Relaxed structures from a DFT study of SH on Se's site in free-standing monolayer 2H-MoSe2

They can include metastable forms and reference structures, such as a clean host or a free molecule. Learned potentials proposed many of the starting structures, and made any amorphous part.

A slab (HMo36SSe71, charge -2, net moment 1 μB), relaxed in HSE06:
109
Lattice="19.6876 0 0 -9.8438 17.05 0 0 0 19" pbc="T T F"
Se -0.017 1.887 7.807
Se 16.389 1.888 7.841
Se -1.643 4.741 7.842
Se 1.639 4.793 7.785
Se -4.828 16.06 7.777
Se 8.112 16.062 7.777
Se 3.296 1.876 7.867
Se 6.572 1.888 7.858
Se 9.847 1.893 7.859
Se 13.117 1.894 7.855
Se 4.917 4.734 7.858
Se 8.2 4.738 7.864
Se 11.481 4.743 7.861
Se 14.762 4.741 7.855
Se -3.284 7.583 7.855
Se -0.004 7.588 7.85
Se 3.281 7.582 7.857
Se 6.558 7.579 7.86
Se 9.841 7.587 7.864
Se 13.121 7.589 7.863
Se -4.922 10.429 7.863
Se -1.633 10.414 7.855
Se 1.64 10.414 7.855
Se 4.911 10.411 7.857
Se 8.195 10.423 7.862
Se 11.482 10.441 7.866
Se -3.249 13.242 7.854
Se 0.011 13.248 7.854
Se 3.269 13.247 7.854
Se 6.532 13.243 7.855
Se -6.551 13.289 7.873
Se 9.824 13.276 7.86
Se -8.214 16.143 7.883
Se -1.614 16.09 7.861
Se 1.638 16.094 7.854
Se 4.888 16.089 7.851
H 1.655 1.312 9.457
Mo 4.94 2.844 9.5
Mo 8.209 2.838 9.508
Mo 11.484 2.845 9.507
Mo 14.76 2.841 9.498
Mo 18.039 2.838 9.471
Mo 1.614 2.971 9.474
Mo -3.28 5.686 9.499
Mo 0.009 5.692 9.49
Mo 3.261 5.687 9.5
Mo 6.555 5.688 9.508
Mo 9.842 5.689 9.51
Mo 13.123 5.688 9.507
Mo -4.92 8.529 9.508
Mo -1.64 8.526 9.504
Mo 1.637 8.525 9.504
Mo 4.917 8.525 9.509
Mo 8.195 8.527 9.511
Mo 11.481 8.539 9.511
Mo -6.557 11.377 9.509
Mo -3.263 11.355 9.508
Mo 0.006 11.357 9.508
Mo 3.274 11.357 9.508
Mo 6.542 11.356 9.509
Mo 9.829 11.374 9.508
Mo -4.846 14.233 9.504
Mo -1.616 14.188 9.508
Mo 1.641 14.199 9.507
Mo 4.896 14.192 9.504
Mo 8.142 14.227 9.5
Mo 11.461 14.219 9.502
Mo -6.373 16.925 9.493
Mo -3.261 17.028 9.504
Mo 0.015 17.046 9.507
Mo 3.265 17.047 9.503
Mo 6.536 17.03 9.489
Mo 9.654 16.977 9.477
S -0.026 1.891 10.94
Se 3.269 1.877 11.109
Se 16.416 1.89 11.131
Se -1.631 4.716 11.132
Se 4.908 4.729 11.147
Se 14.77 4.735 11.147
Se -0.004 7.573 11.149
Se -6.553 13.297 11.138
Se 9.822 13.286 11.147
Se 4.901 16.097 11.146
Se -8.226 16.166 11.096
Se 6.564 1.888 11.15
Se 9.847 1.893 11.157
Se 13.127 1.894 11.151
Se 8.197 4.736 11.154
Se 11.484 4.741 11.156
Se 1.626 4.768 11.193
Se -3.279 7.575 11.153
Se 3.276 7.574 11.152
Se 6.556 7.577 11.159
Se 9.841 7.586 11.157
Se 13.124 7.586 11.155
Se -4.921 10.428 11.155
Se -1.632 10.41 11.159
Se 1.639 10.41 11.16
Se 4.911 10.412 11.161
Se 8.195 10.425 11.157
Se 11.482 10.444 11.153
Se -3.252 13.245 11.16
Se 0.011 13.248 11.161
Se 3.272 13.25 11.16
Se 6.536 13.251 11.155
Se -4.839 16.067 11.223
Se -1.618 16.092 11.152
Se 1.642 16.095 11.159
Se 8.125 16.084 11.2

A slab (HMo36SSe71, charge +1), relaxed in rev-vdW-DF2:
109
Lattice="19.8217 0 0 -9.9108 17.1661 0 0 0 19" pbc="T T F"
Se -0.03 1.925 7.78
Se 3.339 1.928 7.828
Se 16.503 1.91 7.845
Se -1.662 4.78 7.846
Se 1.653 4.769 7.846
Se -8.259 16.171 7.829
Se 8.259 16.211 7.846
Se 6.619 1.912 7.864
Se 9.914 1.91 7.869
Se 13.21 1.91 7.864
Se 4.965 4.777 7.863
Se 8.263 4.772 7.87
Se 11.561 4.77 7.869
Se 14.86 4.772 7.862
Se -3.308 7.632 7.865
Se -0.001 7.631 7.862
Se 3.305 7.627 7.869
Se 6.61 7.632 7.87
Se 9.911 7.629 7.871
Se 13.212 7.63 7.869
Se -4.956 10.487 7.869
Se -1.654 10.49 7.87
Se 1.652 10.49 7.87
Se 4.957 10.489 7.872
Se 8.259 10.486 7.87
Se 11.562 10.485 7.87
Se -6.605 13.339 7.864
Se 9.908 13.339 7.862
Se -3.306 13.351 7.869
Se -0.001 13.352 7.87
Se 3.304 13.351 7.87
Se 6.61 13.351 7.868
Se -4.953 16.211 7.855
Se -1.652 16.214 7.869
Se 1.651 16.214 7.869
Se 4.953 16.212 7.861
Mo -0.004 0.025 9.506
Mo 3.304 0 9.522
Mo 6.599 0.005 9.538
Mo 9.91 0.004 9.542
Mo 13.218 0.004 9.538
Mo 16.527 0.008 9.523
H 1.66 0.949 9.484
Mo -1.647 2.858 9.504
Mo 1.628 2.852 9.507
Mo 4.964 2.869 9.534
Mo 8.262 2.864 9.543
Mo 11.564 2.863 9.542
Mo 14.868 2.863 9.533
Mo -0.002 5.71 9.524
Mo 3.3 5.709 9.535
Mo 6.61 5.724 9.543
Mo 9.912 5.723 9.545
Mo 13.214 5.722 9.542
Mo 16.517 5.72 9.533
Mo -1.654 8.578 9.539
Mo 1.651 8.577 9.54
Mo 4.956 8.579 9.544
Mo 8.26 8.582 9.546
Mo 11.562 8.581 9.545
Mo 14.865 8.581 9.543
Mo -3.308 11.443 9.543
Mo -0.001 11.443 9.543
Mo 3.305 11.443 9.543
Mo 6.611 11.445 9.543
Mo 9.91 11.441 9.542
Mo 13.214 11.44 9.543
Mo -4.964 14.309 9.538
Mo -1.656 14.307 9.542
Mo 1.652 14.307 9.542
Mo 4.96 14.309 9.539
Mo 8.269 14.315 9.534
Mo 11.56 14.294 9.533
S -0.036 1.928 11.032
Se 3.309 1.926 11.212
Se 6.609 1.911 11.213
Se 9.914 1.91 11.217
Se 13.22 1.91 11.212
Se 16.533 1.913 11.196
Se 1.639 4.743 11.199
Se -1.65 4.752 11.196
Se 4.956 4.771 11.213
Se 8.261 4.77 11.218
Se 11.565 4.769 11.218
Se 14.869 4.767 11.211
Se -3.303 7.623 11.213
Se -0.002 7.615 11.206
Se 3.3 7.619 11.211
Se 6.608 7.63 11.219
Se 9.912 7.629 11.22
Se 13.215 7.627 11.218
Se -4.956 10.487 11.217
Se -1.653 10.487 11.214
Se 1.651 10.486 11.214
Se 4.957 10.49 11.216
Se 8.259 10.49 11.219
Se 11.562 10.488 11.218
Se -6.61 13.349 11.213
Se 9.909 13.35 11.212
Se -3.31 13.354 11.213
Se -0.001 13.352 11.215
Se 3.307 13.354 11.214
Se 6.615 13.36 11.211
Se -8.272 16.198 11.212
Se -4.967 16.219 11.21
Se -1.657 16.216 11.213
Se 1.655 16.216 11.213
Se 4.967 16.221 11.206
Se 8.275 16.236 11.199

A slab (HMo36SSe71, net moment 1 μB), relaxed in rev-vdW-DF2:
109
Lattice="19.8217 0 0 -9.9108 17.1661 0 0 0 19" pbc="T T F"
Se -0.046 1.934 7.767
Se 3.321 1.918 7.828
Se 16.493 1.914 7.837
Se -1.669 4.787 7.837
Se 1.648 4.771 7.833
Se -8.259 16.192 7.828
Se -4.925 16.195 7.815
Se 8.255 16.215 7.833
Se 6.61 1.904 7.858
Se 9.908 1.908 7.862
Se 13.203 1.911 7.857
Se 4.953 4.769 7.858
Se 8.254 4.769 7.864
Se 11.554 4.773 7.863
Se 14.854 4.776 7.854
Se -3.312 7.637 7.857
Se -0.004 7.633 7.854
Se 3.301 7.63 7.86
Se 6.604 7.632 7.863
Se 9.905 7.633 7.864
Se 13.206 7.635 7.862
Se -4.958 10.493 7.862
Se -1.652 10.491 7.86
Se 1.652 10.491 7.862
Se 4.955 10.491 7.863
Se 8.255 10.492 7.863
Se 11.559 10.494 7.864
Se -3.3 13.348 7.862
Se -6.603 13.351 7.857
Se 0.002 13.35 7.861
Se 3.303 13.351 7.862
Se 6.606 13.354 7.86
Se 9.909 13.353 7.857
Se -1.647 16.211 7.862
Se 1.651 16.212 7.86
Se 4.95 16.214 7.854
Mo 9.914 0.001 9.534
Mo 13.213 0.004 9.53
Mo 16.524 0.007 9.514
Mo 19.785 0.056 9.498
H 1.702 0.923 9.481
Mo 1.585 2.864 9.498
Mo 4.958 2.859 9.525
Mo 8.254 2.859 9.534
Mo 11.558 2.865 9.534
Mo 14.859 2.867 9.524
Mo 18.162 2.866 9.494
Mo -0.003 5.713 9.514
Mo 3.289 5.714 9.526
Mo 6.601 5.723 9.534
Mo 9.904 5.726 9.536
Mo 13.209 5.725 9.533
Mo 16.509 5.726 9.524
Mo -1.656 8.582 9.53
Mo 1.649 8.58 9.53
Mo 4.951 8.582 9.535
Mo 8.255 8.585 9.537
Mo 11.556 8.587 9.536
Mo 14.86 8.586 9.534
Mo -6.608 11.449 9.534
Mo -3.303 11.441 9.534
Mo -0.001 11.444 9.534
Mo 3.305 11.443 9.535
Mo 6.606 11.448 9.535
Mo 9.907 11.448 9.534
Mo -8.256 14.303 9.524
Mo -4.953 14.316 9.529
Mo -1.648 14.303 9.534
Mo 1.652 14.306 9.534
Mo 4.956 14.309 9.53
Mo 8.259 14.322 9.525
Mo -6.532 17.123 9.514
Mo -3.311 17.159 9.529
S -0.053 1.938 11.026
Se 3.291 1.917 11.195
Se 6.599 1.904 11.202
Se 9.908 1.908 11.207
Se 13.214 1.911 11.202
Se 16.524 1.917 11.185
Se 1.633 4.745 11.194
Se -1.657 4.759 11.186
Se 4.944 4.763 11.199
Se 8.251 4.768 11.206
Se 11.557 4.771 11.207
Se 14.863 4.77 11.201
Se -3.307 7.628 11.202
Se -0.004 7.617 11.196
Se 3.296 7.621 11.202
Se 6.601 7.63 11.208
Se 9.905 7.633 11.21
Se 13.209 7.632 11.207
Se -4.958 10.493 11.207
Se -1.652 10.487 11.206
Se 1.651 10.487 11.205
Se 4.955 10.491 11.207
Se 8.256 10.496 11.208
Se 11.559 10.498 11.206
Se -6.608 13.36 11.202
Se -3.304 13.352 11.203
Se 0.002 13.351 11.207
Se 3.306 13.354 11.205
Se 6.611 13.363 11.201
Se 9.91 13.364 11.199
Se -8.274 16.218 11.194
Se -4.939 16.203 11.233
Se -1.652 16.213 11.203
Se 1.655 16.214 11.206
Se 4.964 16.222 11.195
Se 8.27 16.24 11.193

A slab (HMo36SSe71, charge -1, net moment 2 μB), relaxed in r2SCAN+rVV10:
109
Lattice="19.822 0 0 -9.911 17.1663 0 0 0 19" pbc="T T F"
Se 0.017 1.913 7.799
Se 16.528 1.904 7.845
Se -1.642 4.776 7.846
Se 1.655 4.842 7.797
Se -8.258 16.152 7.821
Se -4.934 16.193 7.825
Se 8.244 16.194 7.82
Se 3.295 1.918 7.851
Se 6.6 1.905 7.862
Se 9.91 1.907 7.863
Se 13.219 1.906 7.86
Se 4.95 4.776 7.86
Se 8.255 4.765 7.865
Se 11.564 4.765 7.863
Se 14.874 4.765 7.858
Se -3.299 7.63 7.859
Se 6.607 7.631 7.864
Se 9.912 7.623 7.865
Se 13.218 7.623 7.863
Se 0 7.656 7.854
Se 3.308 7.653 7.86
Se -4.95 10.484 7.862
Se -1.649 10.499 7.858
Se 1.654 10.505 7.859
Se 4.956 10.498 7.86
Se 8.256 10.484 7.863
Se 11.565 10.481 7.864
Se -6.599 13.335 7.861
Se -3.296 13.347 7.861
Se 6.605 13.347 7.859
Se 9.905 13.334 7.859
Se 0.004 13.356 7.86
Se 3.304 13.356 7.86
Se -1.648 16.212 7.862
Se 1.653 16.213 7.859
Se 4.953 16.21 7.855
Mo 9.916 -0.001 9.518
H 1.684 0.759 9.477
Mo -1.63 2.856 9.483
Mo 4.954 2.87 9.511
Mo 8.255 2.856 9.518
Mo 11.567 2.859 9.518
Mo 14.88 2.856 9.51
Mo 1.63 3.011 9.488
Mo -3.293 5.719 9.51
Mo 0.017 5.744 9.501
Mo 3.287 5.743 9.51
Mo 6.603 5.724 9.518
Mo 9.91 5.716 9.52
Mo 13.221 5.716 9.517
Mo -4.951 8.577 9.518
Mo -1.651 8.596 9.514
Mo 1.653 8.602 9.514
Mo 4.959 8.597 9.519
Mo 8.26 8.578 9.521
Mo 11.565 8.575 9.52
Mo -6.602 11.433 9.518
Mo -3.298 11.442 9.518
Mo 6.605 11.443 9.519
Mo 9.909 11.433 9.518
Mo 0.001 11.452 9.518
Mo 3.307 11.452 9.518
Mo -4.946 14.305 9.514
Mo -1.647 14.304 9.517
Mo 1.654 14.31 9.518
Mo 4.956 14.306 9.515
Mo 8.255 14.307 9.51
Mo 11.561 14.275 9.51
Mo -6.557 17.111 9.5
Mo 9.863 17.137 9.487
Mo -3.312 17.153 9.514
Mo 3.305 17.164 9.514
Mo 6.619 17.157 9.501
S 0.012 1.917 10.969
Se 3.271 1.916 11.148
Se 6.592 1.903 11.168
Se 9.911 1.906 11.173
Se 13.228 1.906 11.169
Se 16.554 1.906 11.153
Se -1.631 4.753 11.151
Se 1.643 4.82 11.203
Se 4.942 4.772 11.166
Se 8.253 4.763 11.173
Se 11.568 4.763 11.174
Se 14.882 4.76 11.167
Se -3.294 7.622 11.17
Se -0.001 7.642 11.165
Se 3.304 7.645 11.17
Se 6.604 7.629 11.175
Se 9.912 7.623 11.176
Se 13.22 7.621 11.175
Se -4.949 10.484 11.174
Se -1.648 10.495 11.176
Se 1.653 10.502 11.175
Se 4.956 10.498 11.178
Se 8.257 10.486 11.176
Se 11.565 10.484 11.175
Se -6.602 13.343 11.168
Se -3.3 13.35 11.172
Se 9.905 13.344 11.167
Se 0.003 13.357 11.175
Se 3.306 13.358 11.174
Se 6.609 13.355 11.171
Se -8.269 16.175 11.177
Se -4.945 16.2 11.193
Se -1.652 16.214 11.171
Se 1.656 16.215 11.175
Se 4.965 16.218 11.165
Se 8.257 16.215 11.181

A slab (HMo36SSe71, charge -1, net moment 2 μB), relaxed in rev-vdW-DF2:
109
Lattice="19.8217 0 0 -9.9108 17.1661 0 0 0 19" pbc="T T F"
Se -0.02 1.919 7.775
Se 3.322 1.916 7.827
Se 16.508 1.906 7.835
Se -1.656 4.777 7.835
Se 1.652 4.788 7.811
Se 14.864 4.769 7.848
Se 0 7.634 7.849
Se -8.257 16.19 7.826
Se -4.927 16.195 7.807
Se 4.951 16.209 7.849
Se 8.243 16.202 7.812
Se 6.611 1.905 7.852
Se 9.911 1.905 7.856
Se 13.211 1.905 7.852
Se 4.956 4.77 7.851
Se 8.256 4.766 7.856
Se 11.561 4.769 7.857
Se -3.304 7.633 7.852
Se 3.304 7.629 7.855
Se 6.606 7.63 7.858
Se 9.91 7.629 7.859
Se 13.213 7.63 7.857
Se -4.954 10.49 7.856
Se -1.65 10.491 7.85
Se 1.653 10.492 7.855
Se 4.955 10.49 7.854
Se 8.257 10.49 7.858
Se 11.562 10.492 7.856
Se -6.604 13.348 7.852
Se -3.3 13.348 7.856
Se 0.003 13.349 7.855
Se 3.303 13.349 7.855
Se 9.909 13.348 7.851
Se 6.607 13.351 7.855
Se -1.648 16.21 7.856
Se 1.652 16.21 7.85
Mo 19.764 -0.001 9.495
H 1.673 0.937 9.478
Mo -1.648 2.858 9.489
Mo 1.622 2.914 9.495
Mo 4.961 2.865 9.518
Mo 8.259 2.86 9.526
Mo 11.563 2.862 9.526
Mo 14.869 2.863 9.517
Mo 0.009 5.715 9.508
Mo 3.287 5.712 9.519
Mo 6.606 5.721 9.526
Mo 9.906 5.718 9.529
Mo 13.218 5.72 9.525
Mo 16.517 5.718 9.517
Mo -1.651 8.588 9.522
Mo 1.651 8.583 9.523
Mo 4.954 8.588 9.527
Mo 8.259 8.582 9.529
Mo 11.563 8.587 9.529
Mo 14.865 8.581 9.526
Mo -6.607 11.443 9.526
Mo -3.297 11.439 9.526
Mo -0.002 11.44 9.526
Mo 3.308 11.441 9.527
Mo 6.602 11.442 9.527
Mo 9.911 11.444 9.526
Mo -4.951 14.32 9.521
Mo -1.648 14.302 9.525
Mo 1.654 14.309 9.526
Mo 4.955 14.306 9.523
Mo 8.259 14.323 9.519
Mo 11.562 14.296 9.518
Mo -6.532 17.121 9.507
Mo -3.315 17.154 9.521
Mo 0.007 17.162 9.526
Mo 3.3 17.162 9.522
Mo 6.617 17.162 9.508
S -0.028 1.923 11.006
Se 3.295 1.913 11.186
Se 6.602 1.903 11.192
Se 9.911 1.905 11.197
Se 13.221 1.906 11.192
Se 16.537 1.91 11.176
Se -1.645 4.751 11.176
Se 1.639 4.764 11.205
Se 4.947 4.765 11.192
Se 8.254 4.765 11.199
Se 11.564 4.767 11.197
Se 14.873 4.764 11.192
Se -3.3 7.624 11.192
Se -0.001 7.619 11.187
Se 3.299 7.622 11.192
Se 6.604 7.628 11.198
Se 9.911 7.629 11.199
Se 13.216 7.627 11.197
Se -4.953 10.49 11.197
Se -1.65 10.487 11.199
Se 1.652 10.488 11.196
Se 4.954 10.491 11.201
Se 8.258 10.493 11.198
Se 11.563 10.495 11.199
Se 0.003 13.349 11.196
Se -6.607 13.356 11.192
Se -3.304 13.351 11.192
Se 3.306 13.352 11.196
Se 6.611 13.359 11.192
Se 9.91 13.358 11.192
Se -8.268 16.214 11.187
Se -4.94 16.203 11.225
Se -1.652 16.212 11.192
Se 1.655 16.212 11.199
Se 4.964 16.218 11.187
Se 8.257 16.225 11.204

A slab (HMo36SSe71, charge -2, net moment 1 μB), relaxed in r2SCAN+rVV10:
109
Lattice="19.822 0 0 -9.911 17.1663 0 0 0 19" pbc="T T F"
Se 0.01 1.887 7.802
Se 3.352 1.936 7.824
Se 16.52 1.893 7.85
Se -1.644 4.761 7.846
Se 1.661 4.795 7.815
Se -4.928 16.204 7.818
Se 8.196 16.173 7.79
Se 6.622 1.907 7.865
Se 9.918 1.906 7.866
Se 13.217 1.903 7.862
Se 4.967 4.782 7.861
Se 8.266 4.772 7.865
Se 11.569 4.769 7.867
Se 14.875 4.763 7.86
Se -3.301 7.625 7.863
Se 0 7.632 7.859
Se 3.306 7.634 7.863
Se 6.611 7.635 7.866
Se 9.916 7.633 7.868
Se 13.217 7.631 7.867
Se -4.957 10.493 7.866
Se -1.655 10.491 7.86
Se 1.647 10.489 7.863
Se 4.951 10.487 7.862
Se 8.257 10.492 7.866
Se 11.563 10.496 7.865
Se -3.304 13.349 7.864
Se -0.003 13.347 7.863
Se 3.291 13.343 7.862
Se 6.59 13.337 7.862
Se -6.61 13.361 7.865
Se 9.901 13.354 7.864
Se -8.275 16.217 7.853
Se -1.647 16.21 7.863
Se 1.645 16.206 7.859
Se 4.933 16.2 7.857
H 1.865 1.008 9.479
Mo -1.63 2.844 9.483
Mo 1.651 2.931 9.487
Mo 4.977 2.878 9.511
Mo 8.269 2.865 9.518
Mo 11.57 2.86 9.518
Mo 14.876 2.854 9.51
Mo -3.292 5.71 9.51
Mo 0.016 5.711 9.501
Mo 3.296 5.722 9.511
Mo 6.616 5.728 9.518
Mo 9.914 5.724 9.521
Mo 13.227 5.719 9.518
Mo -4.952 8.582 9.518
Mo -1.651 8.588 9.514
Mo 1.65 8.582 9.515
Mo 4.956 8.589 9.519
Mo 8.263 8.586 9.521
Mo 11.566 8.59 9.521
Mo -6.61 11.448 9.519
Mo -3.301 11.441 9.518
Mo -0.007 11.439 9.518
Mo 3.301 11.437 9.519
Mo 6.597 11.435 9.519
Mo 9.91 11.445 9.518
Mo -4.949 14.329 9.514
Mo -1.652 14.303 9.517
Mo 1.645 14.305 9.518
Mo 4.941 14.296 9.515
Mo 8.231 14.319 9.51
Mo 11.552 14.306 9.511
Mo -6.528 17.144 9.5
Mo 6.604 17.136 9.5
Mo 9.76 17.106 9.488
Mo -3.306 17.154 9.514
Mo 0.005 17.161 9.518
Mo 3.29 17.158 9.514
S 0.005 1.889 10.964
Se 16.546 1.895 11.147
Se -8.285 16.24 11.145
Se 3.327 1.935 11.175
Se 6.614 1.905 11.164
Se 9.918 1.905 11.172
Se 13.226 1.903 11.167
Se -1.632 4.737 11.152
Se 1.649 4.772 11.185
Se 4.958 4.777 11.166
Se 8.264 4.77 11.174
Se 11.572 4.768 11.171
Se 14.883 4.758 11.165
Se -3.296 7.618 11.166
Se -0.001 7.618 11.161
Se 3.301 7.627 11.168
Se 6.609 7.633 11.174
Se 9.917 7.633 11.175
Se 13.22 7.629 11.172
Se -4.956 10.493 11.172
Se -1.654 10.487 11.174
Se 1.646 10.485 11.172
Se 4.95 10.488 11.177
Se 8.258 10.495 11.174
Se 11.563 10.499 11.174
Se -0.004 13.347 11.173
Se 3.294 13.346 11.173
Se 6.594 13.345 11.169
Se -6.613 13.369 11.164
Se -3.308 13.352 11.169
Se 9.9 13.363 11.163
Se -4.94 16.211 11.201
Se -1.651 16.211 11.17
Se 1.648 16.208 11.175
Se 4.945 16.208 11.163
Se 8.209 16.194 11.21

A slab (HMo36SSe71, charge -2, net moment 1 μB), relaxed in rev-vdW-DF2:
109
Lattice="19.8217 0 0 -9.9108 17.1661 0 0 0 19" pbc="T T F"
Se -0.033 1.925 7.766
Se 3.293 1.915 7.828
Se 6.597 1.903 7.837
Se 9.901 1.908 7.839
Se 13.201 1.909 7.836
Se 16.493 1.91 7.819
Se -1.667 4.789 7.818
Se 1.644 4.805 7.782
Se 4.944 4.771 7.835
Se 8.247 4.766 7.838
Se 11.552 4.773 7.841
Se 14.856 4.775 7.828
Se -3.312 7.641 7.836
Se -0.009 7.644 7.831
Se 3.296 7.637 7.84
Se 6.596 7.635 7.843
Se 9.903 7.634 7.846
Se 13.205 7.637 7.841
Se -4.961 10.499 7.839
Se -1.655 10.497 7.83
Se 1.647 10.498 7.838
Se 4.947 10.496 7.834
Se 8.25 10.498 7.843
Se 11.558 10.502 7.838
Se -3.305 13.35 7.842
Se -6.61 13.362 7.837
Se -0.002 13.352 7.839
Se 3.295 13.352 7.838
Se 6.598 13.355 7.84
Se 9.903 13.36 7.836
Se -8.271 16.217 7.828
Se -4.903 16.182 7.75
Se -1.651 16.214 7.842
Se 1.645 16.212 7.83
Se 4.939 16.213 7.83
Se 8.223 16.201 7.781
Mo 19.695 0.035 9.475
H 1.956 0.777 9.473
Mo 4.951 2.867 9.5
Mo 8.248 2.86 9.509
Mo 11.553 2.864 9.508
Mo 14.854 2.873 9.499
Mo 18.161 2.866 9.47
Mo 1.557 2.952 9.474
Mo 0.014 5.726 9.489
Mo 3.273 5.717 9.5
Mo 6.6 5.721 9.509
Mo 9.894 5.719 9.511
Mo 13.213 5.723 9.508
Mo 16.502 5.727 9.499
Mo -1.658 8.6 9.505
Mo 1.641 8.592 9.505
Mo 4.944 8.598 9.51
Mo 8.25 8.589 9.512
Mo 11.556 8.599 9.512
Mo 14.858 8.59 9.509
Mo -3.298 11.438 9.509
Mo -0.011 11.443 9.509
Mo 3.304 11.444 9.51
Mo 6.589 11.446 9.51
Mo -6.613 11.454 9.509
Mo 9.909 11.451 9.509
Mo -4.953 14.334 9.505
Mo -1.651 14.305 9.509
Mo 1.647 14.315 9.509
Mo 4.943 14.31 9.505
Mo 8.249 14.335 9.501
Mo 11.555 14.306 9.501
Mo -6.463 17.083 9.491
Mo -3.327 17.148 9.504
Mo 0.008 17.164 9.509
Mo 3.287 17.163 9.504
Mo 6.611 17.151 9.489
S -0.039 1.929 10.975
Se 3.265 1.916 11.148
Se -8.286 16.241 11.148
Se 6.587 1.903 11.172
Se 9.901 1.908 11.179
Se 13.211 1.909 11.172
Se 16.523 1.914 11.155
Se -1.655 4.761 11.155
Se 1.629 4.778 11.195
Se 4.935 4.765 11.171
Se 8.244 4.764 11.182
Se 11.556 4.772 11.178
Se 14.865 4.769 11.176
Se -3.307 7.631 11.173
Se -0.01 7.627 11.169
Se 3.291 7.628 11.172
Se 6.594 7.632 11.179
Se 9.903 7.633 11.178
Se 13.208 7.634 11.178
Se -4.961 10.498 11.18
Se -1.655 10.492 11.185
Se 1.646 10.494 11.179
Se 4.947 10.496 11.187
Se 8.25 10.501 11.179
Se 11.558 10.505 11.183
Se -6.614 13.371 11.173
Se -3.309 13.353 11.173
Se -0.002 13.353 11.179
Se 3.298 13.356 11.179
Se 6.603 13.364 11.172
Se 9.903 13.371 11.172
Se -4.916 16.19 11.25
Se -1.655 16.216 11.173
Se 1.649 16.214 11.185
Se 4.952 16.222 11.169
Se 8.238 16.227 11.196
